Relaxed point defects in Ge9SiAl4O26 (P1)

Each is one defect in a periodic cell, named by the atoms that it adds and removes. Nearby atoms may have rearranged, and its site needn't be the most stable one. Unless it was free, the lattice is the bulk crystal's, which may come from another functional.

One interstitial H atom (Al16Ge36HO104Si4, charge -1), loosely relaxed in r2SCAN+rVV10:
161
Lattice="1.8386 9.3485 6.7668 -2.218 -9.2859 6.7928 10.081 -4.6152 6.7819" pbc="T T T"
Ge 0.01 0.002 0.016
O 3.128 -1.529 2.367
O 0.261 -1.699 2.783
O 1.267 2.951 2.78
O 0.644 -4.253 3.807
O 1.656 0.408 3.805
Ge 3.146 -0.692 4.021
Al 0.496 -2.571 4.488
O 4.62 -1.815 4.526
Al 1.499 2.087 4.493
O 2.179 -2.077 4.798
O 3.183 2.574 4.802
Ge 3.631 -3.212 5.326
Ge 4.641 1.437 5.326
O 5.04 -4.365 5.632
O 2.346 -4.536 5.76
O 3.361 0.12 5.754
Ge 6.836 -3.926 6.139
O -1.135 -7.853 6.203
O -0.14 -3.194 6.176
O 0.855 1.466 6.173
O 1.898 6.12 6.165
O 8.645 -3.538 6.37
O 6.295 -2.184 6.542
Ge -1.203 -4.628 6.795
O 2.632 -7.049 7
O 3.632 -2.385 6.987
O 4.653 2.268 6.99
O 0.241 -5.71 7.21
O 1.244 -1.047 7.185
O 2.265 3.61 7.196
Ge 2.05 -5.314 7.428
Ge 3.051 -0.651 7.414
Ge 4.077 4.012 7.412
O 6.56 -4.662 7.839
O 7.57 -0.02 7.833
Al -0.59 -7.175 7.911
O 3.847 -4.89 7.943
Al 0.413 -2.507 7.89
O 4.86 -0.241 7.939
Al 1.417 2.149 7.886
O 5.889 4.409 7.936
Al 2.457 6.805 7.876
O 0.747 -8.316 8.214
Ge 5.3 -6.019 8.229
O 1.739 -3.654 8.195
Ge 6.309 -1.374 8.214
O 2.754 1.009 8.189
O 3.779 5.657 8.206
O 10.233 -3.672 8.49
O -0.028 0.951 8.486
Ge 2.558 -7.885 8.735
Ge 3.541 -3.216 8.725
Ge 4.558 1.439 8.72
Ge 5.613 6.098 8.711
O 7.697 -2.569 8.774
O 6.705 -7.145 8.856
O 5.343 -2.799 8.992
O 6.362 1.854 9.006
O 4.309 -7.372 9.095
Al 8.375 -6.625 9.099
Al 9.358 -1.985 9.089
O 2.901 -1.491 9.126
O 3.939 3.166 9.14
O 1.898 -6.155 9.152
Si 5.749 -8.491 9.486
Si 6.751 -3.877 9.486
Si 7.752 0.775 9.5
O 0.079 -1.689 9.561
O 1.08 2.983 9.557
O 8.172 -4.921 9.741
O 9.166 -0.279 9.751
O 4.619 -9.838 9.908
O 5.582 -5.155 9.93
O 6.603 -0.525 9.931
O 7.624 4.129 9.929
Ge 8.939 -9.24 10.179
Ge 9.951 -4.576 10.183
Ge 10.961 0.067 10.178
O 2.176 -8.643 10.392
O 3.171 -3.985 10.375
O 4.193 0.68 10.372
O 5.226 5.336 10.37
O 0.447 -4.233 10.585
O 1.467 0.428 10.578
O 8.606 -7.502 10.807
Ge 1.932 -5.327 10.816
O 9.601 -2.84 10.802
Ge 2.938 -0.666 10.796
O 10.626 1.799 10.792
Ge 3.968 3.998 10.801
O 5.769 -7.775 11.114
O 6.789 -3.127 11.057
O 7.786 1.555 11.103
O 4.389 -1.793 11.229
O 3.395 -6.456 11.334
Al 0.31 -2.553 11.269
Al 1.32 2.106 11.269
O 5.439 2.871 11.302
Ge 4.206 -10.672 11.541
Ge 5.196 -6.033 11.545
O 1.983 -2.053 11.58
Ge 6.19 -1.381 11.559
O 3.003 2.609 11.579
Ge 7.232 3.321 11.566
O 8.724 -10.165 11.882
O 9.725 -5.502 11.875
O -0.527 -0.87 11.877
O 10.736 -0.851 11.872
O 6.961 -5.587 12.135
Ge 3.454 -3.185 12.101
Ge 4.456 1.469 12.101
O 5.961 -10.237 12.154
O 7.948 -0.91 12.168
O 8.996 3.754 12.153
O 3.854 -9.006 12.389
O 4.826 -4.408 12.367
O 5.873 0.315 12.387
Al 7.281 -11.366 12.508
Al 8.284 -6.706 12.488
O 2.152 -4.504 12.54
Al 9.276 -2.039 12.497
O 3.181 0.144 12.532
Al 10.322 2.625 12.473
Ge 5.635 -8.577 12.914
Ge 6.61 -3.928 12.876
Ge 7.659 0.785 12.91
O 7.433 -8.168 13.146
O 8.414 -3.505 13.145
O 5.819 -2.309 13.137
O 9.472 1.168 13.118
O 5.094 -6.846 13.326
O 7.113 2.539 13.302
Ge 9.868 -4.577 13.581
Ge 10.898 0.082 13.571
O 3.4 -2.37 13.77
O 1.075 -1.011 13.99
H 7.444 -1.598 14.149
O 7.803 -10.663 14.204
O 8.813 -6.015 14.198
O 9.828 -1.345 14.201
Ge 2.894 -0.623 14.201
O 10.858 3.314 14.181
O 6.382 -4.671 14.613
O 7.378 0.35 14.639
O 4.701 -0.221 14.722
Ge 6.203 -1.355 14.936
Ge 5.121 -6.01 14.997
O 9.019 -8.313 15.268
O 11.057 1.02 15.256
O 6.488 -7.218 15.583
O 5.206 -2.778 15.773
O 7.616 -2.705 15.829
Al 8.16 -6.646 15.877
Al 9.183 -1.966 15.914
Si 6.584 -3.884 16.319
O 8.994 -0.229 16.516
O 7.969 -4.991 16.587
Ge 9.753 -4.57 16.958
O 9.472 -2.833 17.619
O 6.549 -3.106 17.941

One interstitial H atom (Al40Ge90HO260Si10, charge +1), loosely relaxed in r2SCAN+rVV10:
401
Lattice="8.2425 -13.9637 0.0151 -13.3131 -9.3292 0.0174 2.4077 9.2545 -13.5726" pbc="T T T"
Ge 0.372 -0.063 -13.554
Ge 1.385 4.594 -13.564
Ge -1.659 -9.377 -13.535
Ge -0.644 -4.718 -13.542
Ge 10.64 -4.708 -13.546
O 3.184 -7.141 -13.332
O -7.083 -2.498 -13.333
O 4.204 -2.483 -13.34
O -6.065 2.161 -13.339
O 5.216 2.174 -13.346
O -0.213 -10.46 -13.125
O 0.802 -5.801 -13.131
O -9.47 -1.155 -13.132
O 1.818 -1.14 -13.136
O 2.829 3.517 -13.141
O -2.731 -10.803 -12.913
Ge 1.591 -10.067 -12.906
O -1.716 -6.143 -12.92
Ge 2.605 -5.402 -12.911
O -0.7 -1.483 -12.926
Ge -7.663 -0.761 -12.911
Ge 3.626 -0.747 -12.915
O 0.302 3.182 -12.92
Ge 4.641 3.911 -12.921
O 1.325 7.826 -12.935
O -5.18 -9.443 -12.488
O -4.165 -4.782 -12.492
O 7.124 -4.77 -12.5
O -3.151 -0.122 -12.5
Al 1.996 2.05 -12.461
O -2.133 4.538 -12.494
Al 3.002 6.714 -12.46
Al -1.057 -11.922 -12.434
O 3.402 -9.654 -12.377
Al -0.047 -7.261 -12.442
O -6.87 -5.01 -12.379
O 4.412 -4.994 -12.389
Al 0.973 -2.604 -12.448
O -5.856 -0.35 -12.385
O 5.431 -0.339 -12.394
O 1.285 -8.408 -12.126
Ge -5.421 -6.141 -12.103
Ge 5.86 -6.111 -12.124
O -8.982 -3.761 -12.127
O 2.307 -3.745 -12.133
Ge -4.409 -1.484 -12.111
Ge 6.877 -1.471 -12.116
O -7.965 0.899 -12.136
O 3.323 0.911 -12.139
Ge -3.401 3.17 -12.128
O -0.496 -3.781 -11.853
O 0.521 0.878 -11.856
O 1.508 5.52 -11.857
O -2.528 -13.102 -11.84
O -1.513 -8.441 -11.847
Ge 3.074 -7.972 -11.604
Ge -7.175 -3.328 -11.601
Ge 4.107 -3.313 -11.606
Ge -6.166 1.33 -11.608
Ge 5.126 1.342 -11.612
O -4.043 -7.34 -11.533
O 7.235 -7.333 -11.536
O -3.028 -2.678 -11.538
O 8.256 -2.67 -11.544
O -2.014 1.985 -11.542
O -6.388 -7.568 -11.311
O 4.881 -7.541 -11.325
O -5.374 -2.908 -11.316
O 5.912 -2.899 -11.324
O -4.359 1.753 -11.32
Al -0.335 2.537 -11.268
Al -3.391 -11.406 -11.233
O 1.458 -10.903 -11.174
Al -2.377 -6.746 -11.239
Al 8.905 -6.735 -11.241
O 2.471 -6.245 -11.181
Al -1.361 -2.09 -11.246
O -7.799 -1.601 -11.184
O 3.489 -1.587 -11.187
O 4.5 3.07 -11.192
Si 6.236 -8.591 -10.865
O -1.402 -11.083 -10.765
Si -4.991 -8.644 -10.826
O -0.386 -6.424 -10.771
Si -3.976 -3.985 -10.832
Si 7.31 -3.97 -10.838
O -10.663 -1.785 -10.772
O 0.63 -1.765 -10.776
Si -2.961 0.669 -10.848
O 1.633 2.897 -10.787
O -3.582 -9.697 -10.578
O -2.564 -5.035 -10.583
O 8.716 -5.029 -10.586
O -1.547 -0.373 -10.59
O -0.591 4.252 -10.489
O -6.142 -9.946 -10.388
O 5.132 -9.929 -10.387
O -5.126 -5.285 -10.393
O 6.157 -5.275 -10.407
O -4.111 -0.622 -10.4
Ge -1.793 -9.345 -10.153
Ge -0.773 -4.688 -10.16
Ge 0.248 -0.037 -10.16
Ge 1.297 4.63 -10.17
Ge -2.803 -14.006 -10.148
O 4.767 0.583 -9.955
O 2.741 -8.743 -9.941
O -7.528 -4.087 -9.943
O 3.753 -4.079 -9.949
O -6.524 0.57 -9.949
O 1.014 -4.316 -9.753
O 2.032 0.342 -9.761
O -1.016 -13.636 -9.74
O -0.004 -8.97 -9.746
O -10.254 -4.322 -9.746
O -3.149 -12.27 -9.528
Ge 1.465 -10.068 -9.517
O -2.133 -7.608 -9.534
O 9.147 -7.61 -9.54
Ge -8.766 -5.428 -9.514
Ge 2.496 -5.41 -9.521
O -1.116 -2.949 -9.54
Ge -7.773 -0.77 -9.525
Ge 3.521 -0.755 -9.527
O -0.097 1.707 -9.537
O -5.975 -12.536 -9.214
O -4.958 -7.876 -9.22
O 6.31 -7.861 -9.229
O -3.944 -3.213 -9.226
O -2.925 1.455 -9.238
H -1.146 3.956 -9.24
Al -1.165 -11.953 -9.061
Al -0.147 -7.289 -9.066
Al -10.407 -2.639 -9.064
Al 0.872 -2.638 -9.071
Al 1.906 2.016 -9.085
O 2.936 -11.207 -9.012
O -7.302 -6.555 -9.008
O 3.977 -6.546 -9.017
O -6.292 -1.89 -9.013
O 4.991 -1.883 -9.02
Ge -6.527 -10.777 -8.753
Ge 4.689 -10.783 -8.785
Ge -5.509 -6.119 -8.759
Ge 5.763 -6.087 -8.772
O 2.554 -2.14 -8.752
Ge -4.5 -1.458 -8.767
O 3.574 2.52 -8.758
O 0.515 -11.459 -8.735
O 1.539 -6.802 -8.748
O -8.729 -2.154 -8.744
O -3.021 -14.934 -8.451
O -2.005 -10.272 -8.457
O -0.989 -5.613 -8.463
O 0.029 -0.956 -8.464
O 1.052 3.697 -8.474
O 6.63 -10.303 -8.297
Ge 1.955 -12.605 -8.206
O -4.769 -10.338 -8.173
Ge -8.29 -7.952 -8.21
Ge 2.984 -7.937 -8.22
O -3.753 -5.677 -8.178
O 7.523 -5.671 -8.185
Ge -7.277 -3.289 -8.216
Ge 3.999 -3.277 -8.223
O -2.737 -1.015 -8.19
O -6.87 -9.106 -7.924
O 4.441 -9.112 -7.94
O -5.855 -4.446 -7.931
O 5.426 -4.431 -7.938
Al -1.421 -2.156 -7.853
O -4.838 0.227 -7.942
Al -4.461 -16.123 -7.833
O 0.689 -13.922 -7.778
Al -3.45 -11.469 -7.839
O 1.719 -9.264 -7.787
Al -2.435 -6.81 -7.845
O -8.558 -4.613 -7.786
O 2.725 -4.604 -7.792
O 3.737 0.059 -7.798
Al -0.334 2.441 -7.806
O -2.815 -17.233 -7.367
Ge -6.099 -13.331 -7.409
O -1.798 -12.574 -7.373
Ge -5.084 -8.674 -7.418
Ge 6.183 -8.606 -7.396
O -0.78 -7.915 -7.379
Ge -4.07 -4.015 -7.424
O 0.233 -3.257 -7.383
Ge -3.053 0.641 -7.434
O 1.255 1.395 -7.385
O -4.305 -12.931 -7.181
O -3.289 -8.27 -7.185
O 7.988 -8.263 -7.205
O -2.276 -3.611 -7.191
O -1.256 1.035 -7.19
O -6.641 -11.595 -6.996
O 4.727 -11.543 -7.029
O -5.626 -6.935 -7.002
O 5.642 -6.9 -7.004
O -4.61 -2.271 -7.01
Ge -1.846 -9.346 -6.757
Ge -0.832 -4.69 -6.762
Ge 0.19 -0.051 -6.754
Ge -3.868 -18.661 -6.735
Ge -2.861 -14.004 -6.747
O 3.005 -7.118 -6.557
O -7.269 -2.465 -6.552
O 4.015 -2.456 -6.558
O 2.005 -11.769 -6.55
O -8.285 -7.125 -6.547
O 0.616 -5.772 -6.352
O 1.633 -1.122 -6.352
O -1.415 -15.088 -6.339
O -0.397 -10.429 -6.346
O -10.672 -5.786 -6.343
O 0.12 3.204 -6.151
O -3.934 -15.432 -6.128
Ge 0.391 -14.694 -6.112
O -2.916 -10.771 -6.134
Ge 1.406 -10.035 -6.121
O -1.902 -6.114 -6.139
Ge -8.86 -5.388 -6.122
Ge 2.421 -5.377 -6.128
O -0.89 -1.461 -6.144
Ge 3.443 -0.719 -6.133
O -6.382 -14.07 -5.699
Al -1.245 -11.889 -5.655
O -5.366 -9.411 -5.706
O 5.935 -9.41 -5.738
Al -0.23 -7.233 -5.661
O -4.353 -4.751 -5.713
Al 0.786 -2.584 -5.661
O -3.338 -0.087 -5.726
Al 1.811 2.081 -5.657
Al -2.256 -16.546 -5.644
O 2.199 -14.281 -5.596
O -8.069 -9.638 -5.594
O 3.221 -9.624 -5.61
O -7.057 -4.979 -5.599
O 4.226 -4.966 -5.603
O 2.12 -3.721 -5.35
O 0.094 -13.03 -5.346
Ge -6.622 -10.77 -5.317
Ge 4.66 -10.753 -5.317
O -10.176 -8.392 -5.339
O 1.108 -8.376 -5.349
Ge -5.609 -6.111 -5.324
Ge 5.671 -6.087 -5.313
O -9.167 -3.729 -5.35
Ge -4.597 -1.45 -5.331
O -3.73 -17.728 -5.056
O -2.713 -13.069 -5.061
O -1.698 -8.41 -5.068
O -0.686 -3.754 -5.072
O 0.333 0.906 -5.078
Ge 1.892 -12.602 -4.814
O 6.042 -11.951 -4.755
Ge -8.374 -7.957 -4.812
Ge 2.907 -7.945 -4.819
O -4.23 -7.308 -4.751
O 7.055 -7.296 -4.765
Ge -7.363 -3.297 -4.82
Ge 3.921 -3.284 -4.822
O -3.217 -2.647 -4.759
O -5.244 -11.966 -4.746
O -7.589 -12.197 -4.524
O 3.7 -12.181 -4.544
Al -3.577 -11.374 -4.452
O -6.574 -7.536 -4.529
O 4.715 -7.533 -4.544
Al -2.564 -6.717 -4.459
O -5.561 -2.876 -4.537
Al -1.549 -2.061 -4.461
Al -4.591 -16.031 -4.444
O 0.258 -15.532 -4.387
Al 7.709 -11.366 -4.445
O 1.278 -10.873 -4.397
O -9 -6.229 -4.396
O 2.289 -6.219 -4.402
O 3.301 -1.558 -4.406
Si -4.164 -3.954 -4.055
O -2.604 -15.711 -3.978
Si -6.19 -13.269 -4.037
Si 5.096 -13.259 -4.047
O -1.587 -11.052 -3.985
Si -5.177 -8.614 -4.047
Si 6.113 -8.596 -4.046
O -11.862 -6.407 -3.984
O -0.574 -6.393 -3.991
O 0.438 -1.737 -3.996
O -4.781 -14.323 -3.79
O -3.766 -9.664 -3.796
O 7.517 -9.651 -3.806
O -2.754 -5.006 -3.802
O -1.738 -0.346 -3.812
O -7.342 -14.571 -3.597
O 3.942 -14.555 -3.61
O -6.329 -9.913 -3.607
O 4.962 -9.898 -3.622
O -5.315 -5.253 -3.613
Ge -4.003 -18.633 -3.354
Ge -2.988 -13.973 -3.365
Ge -1.974 -9.316 -3.375
Ge -0.961 -4.658 -3.38
Ge 0.054 -0.002 -3.379
O 1.536 -13.361 -3.158
O -8.736 -8.716 -3.156
O 2.551 -8.706 -3.165
O -7.722 -4.057 -3.163
O 3.563 -4.047 -3.167
O -2.217 -18.259 -2.954
O -1.201 -13.6 -2.962
O -11.474 -8.955 -2.96
O -0.187 -8.943 -2.966
O 0.824 -4.286 -2.969
O 7.949 -12.227 -2.75
O -2.32 -7.579 -2.753
O -1.307 -2.922 -2.757
O -4.351 -16.896 -2.743
Ge 0.282 -14.697 -2.726
O -3.333 -12.236 -2.748
Ge -9.988 -10.054 -2.728
Ge 1.297 -10.039 -2.734
Ge -8.974 -5.393 -2.736
Ge 2.311 -5.381 -2.74
O -7.175 -17.158 -2.428
O -6.162 -12.501 -2.433
O 5.122 -12.487 -2.444
O -5.146 -7.842 -2.439
O -4.134 -3.183 -2.448
Al -2.36 -16.578 -2.272
Al -1.345 -11.92 -2.28
Al -11.616 -7.275 -2.276
Al -0.332 -7.262 -2.289
Al 0.683 -2.605 -2.29
O 1.759 -15.825 -2.22
O -8.512 -11.181 -2.222
O 2.775 -11.168 -2.232
O -7.497 -6.52 -2.228
O 3.788 -6.511 -2.237
O -0.678 -16.085 -1.952
Ge -7.733 -15.403 -1.96
Ge 3.551 -15.389 -1.977
O 0.337 -11.426 -1.96
Ge -6.719 -10.746 -1.974
Ge 4.566 -10.731 -1.978
O -9.934 -6.78 -1.959
O 1.35 -6.769 -1.966
Ge -5.705 -6.086 -1.983
O 2.364 -2.111 -1.97
O -4.223 -19.558 -1.664
O -3.207 -14.899 -1.67
O -2.192 -10.239 -1.677
O -1.183 -5.584 -1.68
O -0.167 -0.927 -1.687
Ge 0.77 -17.222 -1.424
O -5.974 -14.963 -1.385
O 5.31 -14.952 -1.393
Ge -9.499 -12.577 -1.425
Ge 1.785 -12.562 -1.432
O -4.958 -10.305 -1.393
O 6.325 -10.292 -1.402
Ge -8.485 -7.919 -1.433
Ge 2.799 -7.905 -1.438
O -3.946 -5.646 -1.394
O 4.225 -9.061 -1.155
Al -4.654 -16.095 -1.053
O -8.075 -13.732 -1.137
O 3.21 -13.719 -1.145
Al -3.638 -11.438 -1.061
O -7.06 -9.073 -1.145
Al -2.627 -6.781 -1.069
O -6.046 -4.414 -1.147
Al -1.612 -2.12 -1.073
Al -5.668 -20.755 -1.045
O -0.509 -18.544 -0.992
O 0.505 -13.884 -1
O -9.766 -9.239 -1
O 1.52 -9.227 -1.006
O 2.533 -4.57 -1.011
Ge -4.261 -3.981 -0.653
O -4.017 -21.86 -0.578
Ge -7.304 -17.96 -0.624
O -3.002 -17.2 -0.587
Ge -6.289 -13.3 -0.63
Ge 4.996 -13.287 -0.642
O -1.986 -12.54 -0.593
Ge -5.274 -8.644 -0.643
O -0.976 -7.877 -0.597
O 0.039 -3.228 -0.599
O -5.51 -17.556 -0.395
O -4.494 -12.896 -0.399
O 6.789 -12.887 -0.406
O -3.481 -8.237 -0.401
O -2.468 -3.581 -0.41
O -7.848 -16.222 -0.208
O 3.439 -16.208 -0.215
O -6.832 -11.561 -0.215
O 4.454 -11.55 -0.223
O -5.817 -6.903 -0.223
